Relaxed surfaces of ZrIrSi (Pnma)

Miller indices refer to the conventional cell with roughly a = 6.6 Å, b = 4.0 Å, c = 7.4 Å. A slab's termination, or an adsorbate's site, needn't be the most stable one. Unless it was free, the lattice is the bulk crystal's, which may come from another functional.

A (112) slab (16 Ir, 16 Si and 16 Zr atoms), relaxed in RPBE:
48
Lattice="7.7271 0 0 -3.5961 10.1291 0 0 0 23.9327" pbc="T T F"
Si -0.515 4.999 7.601
Si 2.4 2.364 7.683
Ir 0.857 7.035 7.825
Zr 4.543 4.118 7.954
Zr 2.936 9.213 8.002
Ir 1.587 0.202 8.219
Ir 4.543 1.311 8.355
Zr -0.393 2.318 8.467
Si 0.116 9.167 8.535
Si 3.114 6.461 8.613
Zr -1.975 7.264 8.583
Ir 1.632 4.402 8.707
Ir -1.092 4.775 10.045
Si 0.243 0.112 10.163
Si 5.18 2.791 10.236
Zr 0.896 6.919 10.427
Zr 2.45 1.886 10.466
Ir 3.775 7.933 10.621
Ir -1.152 9.088 10.771
Zr 5.242 0.014 10.935
Zr 3.692 5.012 11
Si 1.034 4.187 11.141
Si -1.831 6.782 11.318
Ir -0.429 2.184 11.37
Ir 4.56 2.434 12.562
Si 2.366 7.966 12.615
Si 3.097 0.432 12.791
Zr -3.157 9.736 12.933
Zr -1.111 4.604 12.998
Ir 1.687 5.659 13.161
Ir 4.487 6.814 13.312
Zr 1.682 2.732 13.467
Zr -0.361 7.828 13.506
Si 6.678 1.827 13.697
Si 3.888 4.506 13.77
Ir 1.627 9.972 13.887
Ir 2.499 0.216 15.225
Zr 2.51 7.483 15.35
Si -2.579 8.286 15.32
Si 0.419 5.58 15.397
Zr 4.524 2.3 15.466
Ir -0.412 3.308 15.578
Ir 2.544 4.416 15.714
Zr 5.326 5.534 15.931
Zr 7.315 0.5 15.979
Ir -0.322 7.712 16.108
Si 1.731 2.254 16.25
Si 1.05 9.749 16.332

A (112) slab with H added as an adsorbate (1 H, 16 Ir, 16 Si and 16 Zr atoms), relaxed in RPBE with the first 24 atoms held:
49
Lattice="7.7271 0 0 -3.5961 10.1291 0 0 0 23.9327" pbc="T T F"
Si 2.4 2.364 6.433
Si -0.515 4.999 6.351
Ir 0.857 7.035 6.575
Zr 4.543 4.118 6.704
Zr 2.936 9.213 6.752
Ir 1.587 0.202 6.969
Ir 4.543 1.311 7.105
Zr -0.393 2.318 7.217
Zr -1.975 7.264 7.333
Si 0.116 9.167 7.285
Si 3.114 6.461 7.363
Ir 1.632 4.402 7.457
Ir -1.092 4.775 8.795
Si 0.243 0.112 8.913
Si 5.18 2.791 8.986
Zr 2.45 1.886 9.216
Zr 0.896 6.919 9.177
Ir 3.775 7.933 9.371
Ir -1.152 9.088 9.521
Zr 5.242 0.014 9.685
Zr 3.692 5.012 9.75
Si 1.034 4.187 9.891
Ir -0.429 2.184 10.12
Si -1.831 6.782 10.068
Ir 4.566 2.437 11.309
Si 2.365 7.964 11.376
Si 3.1 0.432 11.532
Zr -1.126 4.601 11.739
Zr -3.157 9.732 11.676
Ir 1.695 5.647 11.925
Ir 4.487 6.81 12.075
Zr 1.686 2.73 12.212
Zr -0.357 7.829 12.249
Si 6.691 1.828 12.44
Si 3.883 4.494 12.53
Ir 1.631 9.988 12.634
Ir 2.515 0.216 13.964
Si 0.408 5.582 14.121
Zr 2.5 7.498 14.127
Si -2.573 8.315 14.071
Zr 4.575 2.328 14.204
Ir -0.373 3.304 14.328
Ir 2.53 4.422 14.506
Zr 5.365 5.605 14.631
Zr 7.334 0.515 14.718
Ir -0.294 7.721 14.852
Si 1.781 2.247 14.986
Si 1.061 9.778 15.076
H 3.318 5.781 15.371

A (112) slab with H added as an adsorbate (1 H, 16 Ir, 16 Si and 16 Zr atoms), relaxed in RPBE with the first 24 atoms held:
49
Lattice="7.7271 0 0 -3.5961 10.1291 0 0 0 23.9327" pbc="T T F"
Si 2.4 2.364 6.433
Si -0.515 4.999 6.351
Ir 0.857 7.035 6.575
Zr 4.543 4.118 6.704
Zr 2.936 9.213 6.752
Ir 1.587 0.202 6.969
Ir 4.543 1.311 7.105
Zr -0.393 2.318 7.217
Zr -1.975 7.264 7.333
Si 0.116 9.167 7.285
Si 3.114 6.461 7.363
Ir 1.632 4.402 7.457
Ir -1.092 4.775 8.795
Si 0.243 0.112 8.913
Si 5.18 2.791 8.986
Zr 2.45 1.886 9.216
Zr 0.896 6.919 9.177
Ir 3.775 7.933 9.371
Ir -1.152 9.088 9.521
Zr 5.242 0.014 9.685
Zr 3.692 5.012 9.75
Si 1.034 4.187 9.891
Ir -0.429 2.184 10.12
Si -1.831 6.782 10.068
Ir 4.562 2.43 11.312
Si 2.364 7.975 11.368
Si 3.098 0.432 11.543
Zr -1.13 4.618 11.741
Zr -3.161 9.732 11.688
Ir 1.701 5.663 11.89
Ir 4.473 6.82 12.051
Zr 1.662 2.737 12.232
Zr -0.365 7.818 12.265
Si 6.688 1.841 12.459
Si 3.886 4.498 12.53
Ir 1.635 9.984 12.636
Ir 2.505 0.214 13.975
Si 0.394 5.572 14.074
Zr 2.513 7.457 14.095
Si -2.576 8.27 14.085
Zr 4.535 2.304 14.238
Ir -0.382 3.248 14.395
Ir 2.497 4.415 14.447
Zr 5.376 5.546 14.632
Zr 7.336 0.469 14.724
Ir -0.287 7.719 14.867
Si 1.758 2.239 15.018
Si 1.069 9.752 15.076
H 5.954 3.557 15.469
